Relaxed structures from a DFT study of a free-standing 3.96 nm thick (110) film of CuAl2 (I4/mcm); 37 atomic layers, both faces Al-terminated and cut 1.35 Å above the next Al layer

They can include metastable forms, forms that only their symmetry keeps from distorting, and reference structures, such as a clean host or a free molecule. Many lattices were held, and may come from another functional.

A film (38 Al and 18 Cu atoms), relaxed in PBEsol:
56
Lattice="4.7938 0 0 2.3969 4.2391 0 0 0 53.2" pbc="T T F"
Al 2.397 0.747 7.525
Al 2.397 3.492 7.525
Al 4.794 2.12 8.76
Cu 1.198 0 9.674
Cu 3.595 0 9.674
Al 2.397 2.12 10.386
Al 4.794 0.773 11.778
Al 4.794 3.466 11.778
Al 2.397 2.12 13.101
Cu 1.198 0 13.887
Cu 3.595 0 13.887
Al 4.794 2.12 14.651
Al 2.397 0.772 16.005
Al 2.397 3.467 16.005
Al 4.794 2.12 17.342
Cu 1.198 0 18.119
Cu 3.595 0 18.119
Al 2.397 2.12 18.894
Al 4.794 0.773 20.241
Al 4.794 3.466 20.241
Al 2.397 2.12 21.587
Cu 1.198 0 22.359
Cu 3.595 0 22.359
Al 4.794 2.12 23.138
Al 2.397 0.77 24.481
Al 2.397 3.469 24.481
Al 4.794 2.12 25.829
Cu 1.198 0 26.6
Cu 3.595 0 26.6
Al 2.397 2.12 27.371
Al 4.794 0.77 28.719
Al 4.794 3.469 28.719
Al 2.397 2.12 30.062
Cu 1.198 0 30.841
Cu 3.595 0 30.841
Al 4.794 2.12 31.613
Al 2.397 0.773 32.959
Al 2.397 3.466 32.959
Al 4.794 2.12 34.306
Cu 1.198 0 35.081
Cu 3.595 0 35.081
Al 2.397 2.12 35.858
Al 4.794 0.772 37.195
Al 4.794 3.467 37.195
Al 2.397 2.12 38.549
Cu 1.198 0 39.313
Cu 3.595 0 39.313
Al 4.794 2.12 40.099
Al 2.397 0.773 41.422
Al 2.397 3.466 41.422
Al 4.794 2.12 42.814
Cu 1.198 0 43.526
Cu 3.595 0 43.526
Al 2.397 2.12 44.44
Al 4.794 0.747 45.675
Al 4.794 3.492 45.675

A film (38 Al and 18 Cu atoms), relaxed in r2SCAN:
56
Lattice="4.7938 0 0 2.3969 4.2391 0 0 0 53.2" pbc="T T F"
Al 2.397 0.756 7.531
Al 2.397 3.483 7.531
Al 4.794 2.12 8.771
Cu 1.198 0 9.67
Cu 3.595 0 9.67
Al 2.397 2.12 10.374
Al 4.794 0.775 11.775
Al 4.794 3.464 11.775
Al 2.397 2.12 13.105
Cu 1.198 0 13.886
Cu 3.595 0 13.886
Al 4.794 2.12 14.647
Al 2.397 0.772 16.004
Al 2.397 3.467 16.004
Al 4.794 2.12 17.347
Cu 1.198 0 18.12
Cu 3.595 0 18.12
Al 2.397 2.12 18.887
Al 4.794 0.771 20.239
Al 4.794 3.469 20.239
Al 2.397 2.12 21.591
Cu 1.198 0 22.358
Cu 3.595 0 22.358
Al 4.794 2.12 23.134
Al 2.397 0.77 24.48
Al 2.397 3.469 24.48
Al 4.794 2.12 25.829
Cu 1.198 0 26.6
Cu 3.595 0 26.6
Al 2.397 2.12 27.371
Al 4.794 0.77 28.72
Al 4.794 3.469 28.72
Al 2.397 2.12 30.066
Cu 1.198 0 30.842
Cu 3.595 0 30.842
Al 4.794 2.12 31.609
Al 2.397 0.771 32.961
Al 2.397 3.469 32.961
Al 4.794 2.12 34.313
Cu 1.198 0 35.08
Cu 3.595 0 35.08
Al 2.397 2.12 35.853
Al 4.794 0.772 37.196
Al 4.794 3.467 37.196
Al 2.397 2.12 38.553
Cu 1.198 0 39.314
Cu 3.595 0 39.314
Al 4.794 2.12 40.095
Al 2.397 0.775 41.425
Al 2.397 3.464 41.425
Al 4.794 2.12 42.826
Cu 1.198 0 43.53
Cu 3.595 0 43.53
Al 2.397 2.12 44.429
Al 4.794 0.756 45.669
Al 4.794 3.483 45.669
